Relaxed crystal structures

LiLa2AuO6 (P21/c), relaxed in r2SCAN:
{"group": "P2_1/n", "cell": {"a": 5.585, "b": 5.682, "c": 7.9, "beta": 90.21}, "sites": [["La", "4e", 0.9901, 0.0482, 0.2511], ["Li", "2b", 0.5, 0, 0], ["Au", "2c", 0, 0.5, 0], ["O", "4e", 0.0817, 0.4807, 0.2457], ["O", "4e", 0.7139, 0.2973, 0.0431], ["O", "4e", 0.2007, 0.2149, 0.9555]]}

BaLaMgAuO6 (R3), relaxed in r2SCAN:
{"group": "R3", "cell": {"a": 5.716, "c": 13.76}, "sites": [["Au", "3a", 0, 0, 0], ["Mg", "3a", 0, 0, 0.4997], ["Ba", "3a", 0, 0, 0.2503], ["La", "3a", 0, 0, 0.7531], ["O", "9b", 0.0949, 0.3262, 0.0827], ["O", "9b", 0.8756, 0.6758, 0.9157]]}

NaLa2AuO6 (P21/c), relaxed in r2SCAN:
{"group": "P2_1/n", "cell": {"a": 5.633, "b": 5.973, "c": 8.07, "beta": 90.56}, "sites": [["La", "4e", 0.9826, 0.0644, 0.2522], ["Na", "2b", 0.5, 0, 0], ["Au", "2c", 0, 0.5, 0], ["O", "4e", 0.106, 0.4582, 0.2346], ["O", "4e", 0.7093, 0.3192, 0.0485], ["O", "4e", 0.175, 0.2188, 0.9391]]}

LiLaYAuO6 (P21), relaxed in r2SCAN:
{"group": "P2_1", "cell": {"a": 5.419, "b": 5.74, "c": 7.77, "beta": 90.52}, "sites": [["La", "2a", 0.7364, 0.055, -0.0023], ["Y", "2a", 0.7711, 0.9178, 0.4947], ["Li", "2a", 0.255, -0.0138, 0.7398], ["Au", "2a", 0.7413, 0.4945, 0.7409], ["O", "2a", 0.8324, 0.4705, 0.9923], ["O", "2a", 0.6315, 0.5382, 0.4997], ["O", "2a", 0.4383, 0.307, 0.7858], ["O", "2a", 0.0412, 0.686, 0.6876], ["O", "2a", 0.9306, 0.2012, 0.6851], ["O", "2a", 0.5599, 0.7875, 0.7931]]}

Ba2LaAuO6 (R-3), relaxed in r2SCAN:
{"group": "R-3", "cell": {"a": 6.098, "c": 14.788}, "sites": [["Au", "3a", 0, 0, 0], ["La", "3b", 0, 0, 0.5], ["Ba", "6c", 0, 0, 0.2488], ["O", "18f", 0.1185, 0.3071, 0.0778]]}

Ba2LaAuO6 (C2/m), relaxed in r2SCAN:
{"group": "C2/m", "cell": {"a": 10.512, "b": 6.058, "c": 6.109, "beta": 125.29}, "sites": [["Ba", "4i", 0.2484, 0, 0.7465], ["La", "2a", 0, 0, 0], ["Au", "2d", 0, 0.5, 0.5], ["O", "4i", 0.269, 0, 0.2268], ["O", "8j", 0.0221, 0.2673, 0.292]]}

Ba2LaAuO6 (Pmc21), relaxed in r2SCAN:
{"group": "Pmc2_1", "cell": {"a": 6.044, "b": 7.458, "c": 7.621}, "sites": [["Ba", "2a", 0, 0.741, 0], ["Ba", "2b", 0.5, 0.0617, 0.9199], ["La", "2b", 0.5, 0.4615, 0.2172], ["Au", "2a", 0, 0.3026, 0.0725], ["O", "4c", 0.2467, 0.4355, 0.9488], ["O", "4c", 0.2449, 0.1873, 0.2114], ["O", "4c", 0.3796, 0.7771, 0.1239]]}

Ba2LaAuO6 (Pc), relaxed in r2SCAN:
{"group": "Pc", "cell": {"a": 6.13, "b": 7.292, "c": 7.499, "beta": 89.89}, "sites": [["Ba", "2a", 0, 0.7367, 0], ["Ba", "2a", 0.5121, 0.0585, 0.9093], ["La", "2a", 0.5011, 0.452, 0.2147], ["Au", "2a", 0.012, 0.2804, 0.0513], ["O", "2a", 0.252, 0.4324, 0.9405], ["O", "2a", 0.7773, 0.3907, 0.8958], ["O", "2a", 0.2486, 0.18, 0.2102], ["O", "2a", 0.7761, 0.1506, 0.1869], ["O", "2a", 0.575, 0.7141, 0.0126], ["O", "2a", 0.3923, 0.7714, 0.1232]]}
